Relaxed structures: amorphous SiO2/HfO2 with an oxide layer of 75% Ge and 25% Ag

Each slab has the added oxide between SiO2 below and HfO2 above. Learned potentials melted, quenched and relaxed it. DFT then relaxed only its middle, for up to 12 steps.

A slab (Ag2Ge6Hf24O109Si24), relaxed in r2SCAN:
165
Lattice="10.5 0 0 0 10.5 0 0 0 29" pbc="T T F"
O 8.882 0.385 5.041
O 0.942 1.291 5.134
O 3.593 0.827 5.268
O 0.524 9.231 5.263
O 6.196 0.616 5.353
O 0.556 6.672 5.495
Si 10.387 0.167 5.621
O 7.774 2.646 5.834
O 2.601 3.229 5.776
Si 7.65 1.052 5.886
Si 2.325 1.642 5.877
O 9.667 4.363 5.992
O 2.803 8.039 6
Si 1.197 8.036 6.116
O 5.389 7.23 6.183
Si 4.857 0.524 6.251
O 7.023 5.058 6.257
Si 8.195 3.984 6.613
O 4.294 5.002 6.588
Si 0.125 5.529 6.561
Si 5.708 5.776 6.844
Si 4.173 8.086 6.86
Si 2.924 4.26 6.991
O 4.696 9.592 6.953
O 10.269 0.291 7.231
O 1.544 5.079 7.222
O 7.701 0.554 7.439
O 2.305 1.253 7.48
O 4.858 1.587 7.509
O 9.619 6.216 7.655
O 0.794 8.129 7.713
O 8.791 8.791 8.135
Si 8.999 10.402 8.141
O 8.339 3.732 8.21
Si 3.509 1.893 8.387
O 3.242 3.494 8.396
O 5.988 5.991 8.432
O 3.883 7.493 8.354
Si 9.894 7.629 8.392
Si 4.917 6.78 9.399
O 9.239 0.542 9.589
Si 8.558 3.863 9.789
O 3.578 1.317 9.896
O 10.018 7.25 9.947
O 10.131 3.724 10.03
O 4.21 5.606 10.254
O 5.571 7.993 10.287
O 7.741 2.59 10.46
O 8.164 5.322 10.483
O 6.985 10.397 10.622
Si 8.181 1.021 10.711
O 1.769 4.814 11.039
Si 8.939 6.685 11.013
O 1.39 2.205 11.065
Si 6.621 8.886 11.155
Si 2.918 1.792 11.319
Si 0.653 3.631 11.284
O 7.937 7.947 11.256
Si 3.346 4.818 11.388
O 3.71 3.223 11.709
O 9.023 1.053 12.09
O 2.819 0.53 12.361
O 9.644 6.526 12.45
O 10.46 3.731 12.714
O 3.606 5.738 12.687
O 3.134 8.45 12.707
O 6.159 9.19 12.672
O 0.602 9.314 12.765
Ag 8.305 4.017 12.956
Si 2.159 9.708 13.094
Si 3.583 7.115 13.535
Hf 9.767 8.122 13.711
Ge 9.164 0.778 13.78
O 6.375 4.679 14.047
Ag 0.882 5.428 13.962
O 8.53 9.696 14.092
O 5.474 1.922 14.166
O 5.056 7.287 14.165
Ge 6.354 8.43 14.22
O 7.696 7.223 14.468
O 8.244 2.061 14.602
O 2.529 6.916 14.719
O 0.043 1.052 14.831
Ge 5.226 3.529 14.759
O 2.094 9.829 14.752
O 3.649 4.204 15.095
O 2.545 1.653 15.255
Ge 7.228 5.663 15.307
O 0.153 7.727 15.313
O 6.147 9.633 15.472
Hf 6.547 1.145 15.706
Si 1.395 0.603 15.777
O 0.802 3.965 15.806
Ge 2.397 3.253 15.926
O 8.563 4.696 15.858
Hf 9.542 2.859 16.198
Hf 1.96 8.004 16.314
O 5.939 3.12 16.386
O 5.981 6.001 16.432
O 4.008 8.292 16.786
O 8.219 1.267 16.975
O 0.663 1.763 17.009
O 1.42 9.95 17.009
O 5.393 0.766 17.349
O 7.487 8.245 17.346
O 2.428 6.229 17.371
O 3.029 2.876 17.535
Hf 4.527 6.371 17.688
Hf 5.732 9.195 17.659
O 0.238 7.864 18.087
Hf 5.03 2.728 18.211
O 9.259 3.31 18.29
O 4.662 4.619 18.637
Hf 8.657 7.739 18.779
Hf 1.414 2.409 18.895
O 5.268 7.696 18.938
Hf 8.446 0.924 18.988
Hf 1.277 6.297 19.021
O 2.539 0.781 19.134
O 9.742 5.852 19.07
O 9.384 9.583 19.116
Hf 0.977 9.732 19.07
O 6.813 2.549 19.244
Ge 8.461 4.622 19.155
O 7.219 5.889 19.186
O 2.357 8.072 19.275
O 6.813 10.014 19.285
O 1.85 4.362 19.36
O 10.448 1.151 19.476
O 4.416 2.593 20.294
O 4.431 9.678 20.537
O 4.358 6.131 20.697
O 7.953 7.867 20.827
O 8.047 4.226 20.855
Hf 3.377 4.4 20.916
Hf 3.452 0.855 21.046
O 7.925 1.001 20.966
O 2.019 2.556 21.029
O 1.929 6.223 21.007
Hf 3.514 7.936 21.008
O 1.888 9.737 21.027
Hf 6.405 2.655 21.29
Hf 6.404 6.158 21.289
Hf 6.405 9.656 21.293
O 5.514 0.905 21.915
O 9.99 2.646 21.946
O 5.516 4.406 21.907
O 9.989 6.151 21.948
O 5.514 7.905 21.916
O 9.989 9.649 21.957
Hf 8.928 4.404 22.649
Hf 8.926 0.903 22.662
Hf 8.927 7.904 22.658
O 2.567 0.902 22.835
O 2.569 4.405 22.834
O 2.571 7.904 22.846
Hf 1.24 2.651 22.882
Hf 1.241 6.152 22.884
Hf 1.242 9.649 22.888
O 7.712 2.653 23.009
O 7.71 6.148 23.005
O 7.71 9.65 23.015
O 0.201 0.904 23.731
O 0.202 4.399 23.722
O 0.2 7.898 23.729

A slab (Ag2Ge6Hf24O109Si24), relaxed in r2SCAN:
165
Lattice="10.5 0 0 0 10.5 0 0 0 29" pbc="T T F"
O 8.595 2.858 5.23
O 0.786 3.398 5.407
O 10.207 0.818 5.495
O 5.875 2.416 5.552
O 2.65 5.409 5.569
O 3.262 2.797 5.705
Si 10.053 2.413 5.833
O 3.583 8.041 5.779
O 1.741 9.798 5.771
O 4.184 0.282 5.991
Si 7.246 3.088 6.132
Si 2.167 3.931 6.11
Si 4.482 1.883 6.236
O 9.866 8.601 6.189
O 5.073 6.066 6.343
Si 0.245 10.005 6.305
O 7.181 4.684 6.414
Si 3.532 6.531 6.383
O 7.477 7.368 6.38
Si 3.209 9.513 6.366
Si 6.567 6.095 6.917
Si 8.673 8.107 7.213
O 10.048 2.59 7.443
O 7.49 2.323 7.541
O 2.063 4.099 7.744
O 4.572 2.184 7.825
O 2.935 6.519 7.903
O 0.291 10.341 7.895
O 3.147 9.309 7.969
O 8.343 9.506 8.008
Si 8.811 2.454 8.463
O 6.499 6.269 8.538
O 8.938 7.068 8.482
Si 2.335 5.307 8.815
Si 9.527 10.202 8.905
O 8.739 3.803 9.307
O 8.981 1.147 9.38
Si 4.579 1.745 9.355
O 4.739 0.133 9.515
Si 7.654 6.833 9.514
Si 3.481 9.602 9.516
O 1.002 5.77 9.623
O 3.156 2.183 9.984
O 3.402 4.934 10.007
O 5.849 2.376 10.145
O 7.199 8.256 10.146
O 9.983 9.367 10.196
O 3.921 8.272 10.333
O 2.263 10.29 10.336
O 7.845 5.74 10.706
Si 8.562 4.275 10.824
Si 2.245 1.29 11.027
Si 0.577 5.765 11.192
O 7.117 0.319 11.306
O 0.823 1.865 11.347
Si 6.685 1.885 11.446
O 10 4.596 11.481
Si 7.125 9.191 11.483
O 7.855 3.038 11.633
Si 3.435 5.107 11.627
O 10.484 7.205 11.625
Si 10.015 8.762 11.686
Si 4.359 7.977 11.872
O 4.393 6.356 12.028
O 1.891 5.431 12.104
O 5.786 8.671 12.233
O 8.508 8.877 12.271
O 3.232 1.221 12.357
O 3.883 3.814 12.489
O 0.537 9.532 12.69
O 5.768 1.991 12.772
O 3.312 8.609 12.917
Ag 10.286 2.228 13.113
Si 4.203 2.309 13.057
Ge 1.852 9.03 13.723
O 9.767 5.331 14.201
Ag 1.316 4.031 14.45
O 1.37 7.51 14.483
O 3.993 2.172 14.647
O 8.857 7.786 14.714
Ge 10.313 6.859 14.823
O 2.187 10.206 14.935
O 9.405 2.901 15.019
O 8.593 10.419 15.179
O 6.427 8.868 15.649
Hf 8.768 4.681 15.944
Ge 8.198 8.884 15.869
Hf 2.999 1.148 15.997
Hf 8.588 1.554 16.203
O 1.674 2.556 16.184
O 7.308 3.196 16.448
O 10.335 6.228 16.475
O 7.326 5.847 16.744
Ge 5.369 8.493 16.937
O 4.655 6.885 17.22
O 4.413 1.56 17.477
O 8.805 8.629 17.495
O 4.012 9.408 17.49
O 9.883 1.341 17.693
O 9.77 4.131 17.675
O 1.207 8.297 17.696
O 7.298 0.927 17.754
O 1.901 0.713 17.981
Hf 6.094 2.579 17.987
O 1.961 4.617 17.974
Hf 0.982 2.759 18.099
O 5.209 4.482 18.053
Ge 6.134 6.077 18.088
Hf 0.953 6.367 18.178
O 6.347 8.045 18.431
Ge 1.181 9.715 18.651
Hf 3.561 4.585 19.331
O 7.564 6.031 19.314
Hf 3.986 8.098 19.338
Hf 3.689 0.905 19.362
Hf 8.674 1.011 19.366
O 7.636 2.882 19.389
Hf 8.849 4.459 19.448
O 2.596 6.531 19.396
Hf 8.253 8.16 19.353
O 2.528 2.727 19.455
O 10.174 6.246 19.685
O 10.253 9.884 19.66
O 5.019 2.574 19.806
O 10.241 2.798 19.846
O 5.024 6.27 19.803
O 2.506 9.577 19.788
O 4.966 9.864 19.896
O 7.708 9.878 19.921
O 3.861 1.027 21.464
O 9.112 1.033 21.458
O 3.858 4.531 21.461
O 9.107 4.533 21.459
O 3.86 8.031 21.464
O 9.11 8.025 21.461
O 1.137 1.026 21.66
O 6.389 1.027 21.651
O 1.135 4.527 21.664
O 6.385 4.527 21.652
O 1.137 8.021 21.663
O 6.387 8.028 21.652
Hf 0.023 2.777 21.945
Hf 5.271 2.777 21.942
Hf 5.271 6.277 21.941
Hf 0.024 9.774 21.945
Hf 5.271 9.778 21.946
Hf 0.021 6.274 21.951
Hf 2.608 1.025 23.049
Hf 7.858 1.027 23.041
Hf 7.855 4.526 23.043
Hf 7.856 8.026 23.043
Hf 2.609 4.525 23.05
Hf 2.609 8.024 23.051
O 3.902 2.776 23.415
O 9.149 2.779 23.414
O 3.905 6.277 23.418
O 9.15 6.276 23.423
O 3.902 9.779 23.421
O 9.15 9.78 23.412
O 1.46 2.775 23.476
O 6.708 2.777 23.469
O 1.462 6.274 23.482
O 6.709 6.277 23.467
O 1.46 9.773 23.474
O 6.71 9.778 23.469

A slab (Ag2Ge6Hf24O109Si24), relaxed in r2SCAN:
165
Lattice="10.5 0 0 0 10.5 0 0 0 29" pbc="T T F"
O 2.804 2.815 5.385
O 8.186 3.61 5.367
O 5.684 2.677 5.533
O 4.209 0.537 5.596
O 9.304 6.249 5.623
O 0.268 4.088 5.706
O 7.726 0.898 5.75
O 0.856 7.983 5.808
Si 4.201 2.12 5.958
Si 7.235 2.443 6.041
Si 9.264 4.665 6.04
O 8.827 8.846 6.049
O 6.186 9.282 6.029
O 3.549 8.567 6.116
Si 1.425 3.113 6.277
Si 9.853 7.605 6.359
Si 4.667 9.713 6.417
Si 7.643 9.903 6.442
O 0.707 1.694 6.671
Si 2.077 8.446 6.791
O 1.689 9.894 7.396
O 4.124 2.274 7.564
O 8.797 4.752 7.594
O 7.365 2.613 7.663
O 1.978 3.761 7.662
Si 0.971 0.713 7.954
O 2.145 7.383 8.024
O 10.065 7.369 7.986
O 4.688 10.034 8.005
O 7.71 10.076 8.053
Si 2.926 2.761 8.531
Si 7.881 3.848 8.581
O 10.11 0.345 8.716
O 1.993 1.491 8.961
Si 0.854 7.152 8.989
O 6.427 4.541 9.118
Si 8.701 10.29 9.341
Si 5.147 10.328 9.511
O 3.773 3.56 9.597
O 5.902 1.293 9.671
O 8.874 3.511 9.77
O 1.345 5.804 9.82
Si 5.027 4.565 9.952
O 4.133 5.949 10.094
O 0.761 8.315 10.136
O 6.022 9.099 10.15
O 8.579 8.999 10.343
O 8.212 0.877 10.435
O 3.873 10.481 10.504
Si 2.661 5.838 10.837
Si 6.832 1.504 11.025
O 7.409 6.955 11.249
Si 7.183 8.57 11.161
Si 8.949 3.377 11.4
O 5.274 4.014 11.45
Si 0.982 7.997 11.724
O 7.475 2.778 11.77
O 2.346 7.104 11.801
O 10.233 2.616 11.919
O 2.73 4.557 11.872
Si 4.215 0.606 11.971
O 9.072 4.848 12.043
O 5.814 0.899 12.134
O 3.441 2.032 12.093
Ag 0.312 0.684 12.273
Si 3.972 3.552 12.305
O 10.179 7.282 12.294
Ge 8.635 6.461 12.402
O 6.852 9.015 12.7
O 1.308 9.303 12.659
O 3.8 10.003 13.043
Ag 0.879 4.043 13.325
O 4.485 3.69 13.802
Si 2.485 9.543 13.854
O 8.121 6.664 14.021
Ge 6.655 9.315 14.469
O 2.764 8.197 14.648
O 8.376 9.709 14.731
O 1.995 0.273 14.754
O 5.722 0.212 15.018
O 9.845 4.284 15.058
O 2.398 4.913 15.134
Ge 3.849 3.968 15.376
O 0.265 7.092 15.501
O 10.13 1.28 15.57
Hf 8.997 6.037 15.661
O 6.205 8.104 15.657
Hf 2.175 6.752 15.863
Ge 8.713 0.3 16.024
O 3.732 2.386 16.141
Ge 9.901 2.945 16.137
O 4.933 5.035 16.177
O 7.618 1.6 16.345
O 7.552 4.745 16.314
Hf 2.08 1.104 16.547
Hf 5.648 1.143 16.787
O 1.082 2.947 16.781
Si 6.211 4.697 17.196
O 3.822 0.117 17.274
O 3.752 7.198 17.281
O 9.102 6.9 17.534
O 9.155 9.867 17.463
Hf 5.618 8.077 17.632
O 1.363 10.04 17.603
O 5.598 3.214 17.726
O 9.328 3.301 17.745
O 1.357 6.653 17.748
O 6.375 10.019 17.73
O 6.31 6.172 17.977
Hf 0.266 8.358 18.024
O 2.192 1.833 18.771
Hf 0.671 3.338 18.843
O 2.286 4.534 18.854
Hf 3.897 3.196 19.092
O 7.424 4.372 19.144
Hf 2.956 6.62 19.079
Hf 7.961 9.945 19.145
Hf 3.029 10.145 19.105
O 7.356 1.41 19.21
Hf 8.14 6.286 19.152
O 7.099 8.127 19.187
Ge 8.306 2.851 19.323
O 1.857 8.406 19.42
O 4.41 8.528 19.399
O 4.517 1.332 19.607
O 9.908 1.828 19.617
O 9.974 4.916 19.624
O 4.525 5.054 19.622
O 9.625 8.542 19.609
O 3.341 3.19 21.2
O 8.592 3.198 21.203
O 3.346 6.696 21.199
O 8.594 6.694 21.205
O 3.344 10.201 21.204
O 8.595 10.194 21.204
O 0.62 3.196 21.4
O 5.87 3.193 21.397
O 0.622 6.694 21.393
O 5.872 6.696 21.401
O 0.621 10.194 21.401
O 5.874 10.195 21.395
Hf 4.755 1.443 21.688
Hf 10.008 1.444 21.688
Hf 4.759 4.944 21.683
Hf 10.006 4.945 21.688
Hf 4.76 8.446 21.685
Hf 10.008 8.444 21.688
Hf 2.093 3.193 22.787
Hf 7.34 3.193 22.788
Hf 2.094 6.693 22.783
Hf 7.344 6.694 22.791
Hf 2.094 10.194 22.789
Hf 7.343 10.194 22.787
O 0.945 1.445 23.215
O 3.386 1.446 23.163
O 6.194 1.444 23.214
O 8.635 1.447 23.159
O 0.947 4.947 23.213
O 3.388 4.943 23.153
O 6.196 4.944 23.212
O 8.637 4.946 23.163
O 0.947 8.441 23.214
O 3.388 8.446 23.155
O 6.197 8.448 23.215
O 8.638 8.444 23.161

A slab (Ag2Ge6Hf24O109Si24), relaxed in r2SCAN:
165
Lattice="10.5 0 0 0 10.5 0 0 0 29" pbc="T T F"
O 7.322 1.73 5.458
O 6.641 9.567 5.538
O 9.236 10.458 5.566
O 7.495 7.1 5.724
O 0.609 8.67 5.683
O 7.77 4.581 5.776
O 1.306 0.767 5.926
Si 7.697 0.242 6.01
O 10.034 6.24 5.989
O 4.83 7.526 6.125
O 2.22 6.694 6.183
Si 0.179 10.134 6.221
Si 6.352 8.117 6.27
O 3.028 2.708 6.397
Si 7.357 3.101 6.364
Si 8.454 5.959 6.366
O 4.219 4.967 6.486
Si 0.727 7.261 6.484
Si 3.73 6.478 6.75
O 5.844 3.1 6.982
Si 1.938 1.7 7.098
Si 4.263 3.494 7.153
O 8.655 2.882 7.293
O 7.672 0.173 7.644
O 0.671 2.4 7.899
O 6.643 8.289 7.853
O 0.143 10.117 7.851
O 8.443 6.073 7.999
O 0.541 7.594 8.084
O 2.887 0.908 8.185
O 3.634 6.554 8.348
Si 9.725 2.888 8.48
O 3.903 3.24 8.745
Si 7.491 9.409 8.653
Si 0.024 8.908 8.932
O 10.012 4.357 9.115
O 8.907 8.839 9.172
Si 3.552 1.758 9.367
Si 9.17 5.749 9.469
O 9.167 1.999 9.728
O 5.447 5.442 9.79
Si 4.001 6.218 9.876
O 6.504 9.606 9.909
O 4.665 0.932 10.143
O 2.329 2.262 10.307
O 2.831 5.147 10.292
O 10.243 6.613 10.369
O 0.703 8.988 10.385
O 7.922 5.875 10.522
O 7.252 3.549 10.823
Si 5.873 0.174 10.917
Si 6.581 5.04 10.883
O 4.03 7.508 10.882
Si 8.2 2.245 11.009
Si 2.657 3.717 11.006
O 7.104 1.126 11.217
Si 0.421 7.678 11.404
O 4.074 3.384 11.745
Ag 1.522 0.623 11.783
O 1.367 3.754 11.952
O 1.825 7.209 11.99
Si 3.206 8.062 12.247
O 9.148 2.001 12.338
O 5.78 5.298 12.285
O 5.423 10.132 12.377
O 2.835 9.595 12.537
O 10.07 8.19 12.664
Si 4.562 4.403 12.935
O 7.892 9.252 13.124
Si 1.584 4.477 13.384
O 3.111 5.07 13.366
O 0.303 5.49 13.42
O 4.037 7.543 13.54
O 8.118 3.875 13.795
Si 8.916 8.194 13.796
Ge 6.469 9.978 13.791
O 8.35 6.664 13.926
Ge 8.433 2.124 13.957
O 5.185 3.578 14.118
Ge 9.235 5.193 14.142
O 6.954 1.164 14.305
Ag 3.549 0.351 14.513
O 1.437 3.338 14.502
O 5.914 8.847 15.003
Ge 4.409 7.802 15.227
O 9.266 8.732 15.284
O 9.387 1.868 15.383
O 9.788 4.818 15.768
Hf 5.711 3.325 15.96
O 4.059 6.233 15.963
O 4.27 1.873 16.115
O 6.758 5.097 16.083
Hf 0.515 2.916 16.176
O 3.533 8.963 16.209
Ge 9.05 8.547 17.034
O 7.336 2.951 17.246
Hf 8.294 5.13 17.196
O 0.314 1.1 17.388
O 2.056 3.169 17.37
O 7.99 7.182 17.494
O 0.031 7.728 17.485
O 8.423 10.146 17.596
O 4.794 3.856 17.738
O 5.178 0.005 17.803
O 9.857 3.569 17.82
O 5.252 7.513 17.843
Hf 8.857 1.638 17.914
Hf 3.613 1.757 18.038
Hf 3.88 5.894 17.958
Ge 4 9.044 18.02
O 2.728 10.385 18.309
O 2.828 7.67 18.523
O 2.132 5.331 18.824
O 7.458 5.158 19.06
Hf 0.985 0.351 19.235
Hf 6.239 3.518 19.245
Hf 0.95 3.728 19.209
Hf 0.922 7.162 19.174
Hf 6.59 7.116 19.267
Hf 6.466 10.405 19.335
O 7.427 1.74 19.388
O 2.142 2.045 19.558
O 4.873 1.998 19.648
O 7.512 8.794 19.641
O 10.039 1.827 19.693
O 5.009 5.512 19.672
O 10.281 5.496 19.699
O 0.16 9.022 19.716
O 4.855 9.027 19.759
O 6.111 7.196 21.349
O 0.863 0.197 21.361
O 6.112 0.197 21.351
O 0.862 3.695 21.358
O 6.11 3.7 21.351
O 0.863 7.201 21.357
O 3.584 0.201 21.543
O 3.581 3.698 21.542
O 8.834 7.201 21.545
O 8.837 0.198 21.551
O 8.835 3.699 21.55
O 3.585 7.198 21.55
Hf 4.7 1.95 21.83
Hf 9.952 1.949 21.842
Hf 4.698 5.447 21.832
Hf 9.948 5.451 21.836
Hf 4.701 8.95 21.83
Hf 9.953 8.948 21.841
Hf 2.119 0.197 22.942
Hf 7.364 0.197 22.937
Hf 2.114 3.696 22.94
Hf 7.362 3.698 22.937
Hf 2.114 7.198 22.941
Hf 7.361 7.197 22.936
O 0.82 1.949 23.318
O 6.068 1.951 23.304
O 6.064 5.449 23.308
O 0.817 5.452 23.309
O 0.822 8.947 23.316
O 6.069 8.949 23.305
O 3.264 1.948 23.359
O 8.509 1.948 23.363
O 3.259 5.444 23.361
O 8.507 5.451 23.36
O 8.511 8.946 23.364
O 3.265 8.951 23.36

A slab (Ag2Ge6Hf24O109Si24), relaxed in r2SCAN:
165
Lattice="10.5 0 0 0 10.5 0 0 0 29" pbc="T T F"
O 2.17 0.05 5.235
O 9.89 1.242 5.194
O 4.675 0.869 5.26
O 7.197 1.579 5.437
O 4.207 8.718 5.597
O 5.341 3.475 5.715
Si 0.76 0.581 5.888
Si 3.661 10.243 5.865
Si 5.706 1.906 5.98
O 4.379 6.017 5.974
O 2.787 3.875 6.077
Si 8.631 1.666 6.188
Si 4.265 4.461 6.429
Si 4.683 7.5 6.587
O 0.191 9.733 6.594
O 0.354 4.46 6.745
O 1.183 1.843 6.813
O 8.65 3.185 6.777
O 6.298 7.531 6.849
Si 1.56 3.396 7.024
O 8.454 5.859 7.152
O 8.646 0.603 7.43
Si 9.352 4.511 7.381
O 3.704 10.429 7.49
O 5.608 1.663 7.597
Si 7.62 7.162 7.736
O 8.622 8.437 7.733
Si 9.533 9.768 7.737
O 3.813 7.754 7.943
O 4.452 4.374 8.054
Si 4.726 0.668 8.52
O 2.054 3.38 8.569
O 9.582 4.357 8.977
Si 3.222 4.355 9.143
O 10.358 10.075 9.084
O 6.958 6.937 9.203
O 2.553 5.822 9.269
O 5.784 10.152 9.298
Si 3.334 7.24 9.373
O 3.89 1.352 9.716
O 2.418 8.422 9.932
O 9.364 6.702 10.268
O 4.581 6.952 10.331
Si 9.448 5.192 10.351
O 8.258 9.888 10.447
O 3.731 3.774 10.566
Si 6.156 7.031 10.595
Si 9.852 9.891 10.595
Si 6.668 9.977 10.651
Si 3.455 2.233 11.01
O 0.14 8.659 11.212
O 6.335 8.519 11.347
O 1.902 2.111 11.436
Si 1.745 8.633 11.376
O 6.529 0.857 11.532
O 6.51 5.746 11.499
O 10.276 0.648 11.574
Ag 8.566 2.201 11.577
O 9.359 4.257 11.625
O 2.187 10.09 11.936
Si 1.265 0.873 12.268
O 4.259 1.769 12.342
O 2.246 7.471 12.348
Si 5.821 1.75 12.742
O 6.254 3.324 12.696
Si 6.31 4.981 12.938
O 0.538 5.739 13.299
O 7.657 5.222 13.744
O 5.095 5.687 13.738
Si 1.358 7.056 13.658
Hf 9.531 4.622 13.813
O 0.325 8.329 13.803
O 1.206 1.08 13.854
O 6.214 0.92 14.066
Ag 6.352 8.216 14.089
O 9.728 2.686 14.192
O 8.811 10.345 14.623
O 2.412 6.795 14.843
Si 0.565 2.134 14.932
O 1.593 3.436 15.014
Ge 9.65 8.808 14.989
O 8.371 7.615 15.126
Ge 7.306 0.414 15.395
Hf 4.247 6.458 15.404
O 9.444 5.217 15.687
O 4.675 8.345 15.807
O 3.844 4.702 16.305
O 0.227 8.805 16.329
O 0.417 1.571 16.414
Ge 8.239 6.239 16.354
O 6.844 9.537 16.351
O 6.995 1.698 16.518
Ge 2.228 4.107 16.489
O 6.426 6.331 16.454
O 1.185 5.37 17.14
O 7.648 4.517 17.51
Hf 5.511 8.742 17.594
O 2.31 2.94 17.822
O 9.076 7.032 17.831
O 4.437 0.055 17.9
O 4.247 6.829 17.883
O 9.614 0.042 18.116
Hf 5.939 1.52 18.189
Hf 0.149 8.738 18.218
O 5.091 3.408 18.325
Hf 5.85 5.351 18.264
Hf 0.642 1.577 18.437
O 10.13 3.603 18.586
O 1.611 10.089 18.663
Ge 0.637 5.307 18.802
O 6.532 7.369 18.912
O 6.714 10.243 18.948
Ge 8.38 3.783 18.971
O 1.328 7.208 18.981
O 7.629 2.188 19.227
Hf 3.323 0.046 19.633
Hf 3.428 3.333 19.597
Hf 3.23 6.831 19.621
Hf 8.488 0.229 19.7
O 2.104 4.933 19.73
Hf 8.271 6.933 19.722
O 7.355 5.026 19.836
O 2.161 1.743 19.884
O 9.899 5.61 20.036
O 4.12 8.668 19.991
O 9.396 8.716 20.006
O 4.682 1.616 20.09
O 4.566 5.271 20.06
O 9.994 1.518 20.163
O 3.382 3.449 21.774
O 8.633 3.442 21.77
O 3.375 6.958 21.778
O 8.627 6.952 21.771
O 3.373 10.455 21.775
O 8.623 10.453 21.769
O 0.66 3.45 21.963
O 5.91 3.45 21.962
O 0.653 6.952 21.97
O 5.902 6.953 21.972
O 0.651 10.453 21.969
O 5.901 10.451 21.971
Hf 4.789 1.702 22.258
Hf 10.039 1.702 22.255
Hf 4.793 5.199 22.259
Hf 10.044 5.198 22.253
Hf 4.786 8.704 22.263
Hf 10.038 8.703 22.256
Hf 2.126 3.45 23.357
Hf 7.377 3.447 23.354
Hf 2.124 6.952 23.36
Hf 7.377 6.95 23.356
Hf 2.122 10.453 23.36
Hf 7.374 10.451 23.356
O 3.417 1.703 23.732
O 8.667 1.697 23.728
O 3.421 5.201 23.728
O 8.671 5.197 23.722
O 3.415 8.707 23.735
O 8.667 8.702 23.726
O 0.975 1.706 23.784
O 6.227 1.704 23.784
O 0.98 5.199 23.783
O 6.232 5.198 23.783
O 0.975 8.703 23.783
O 6.227 8.701 23.786
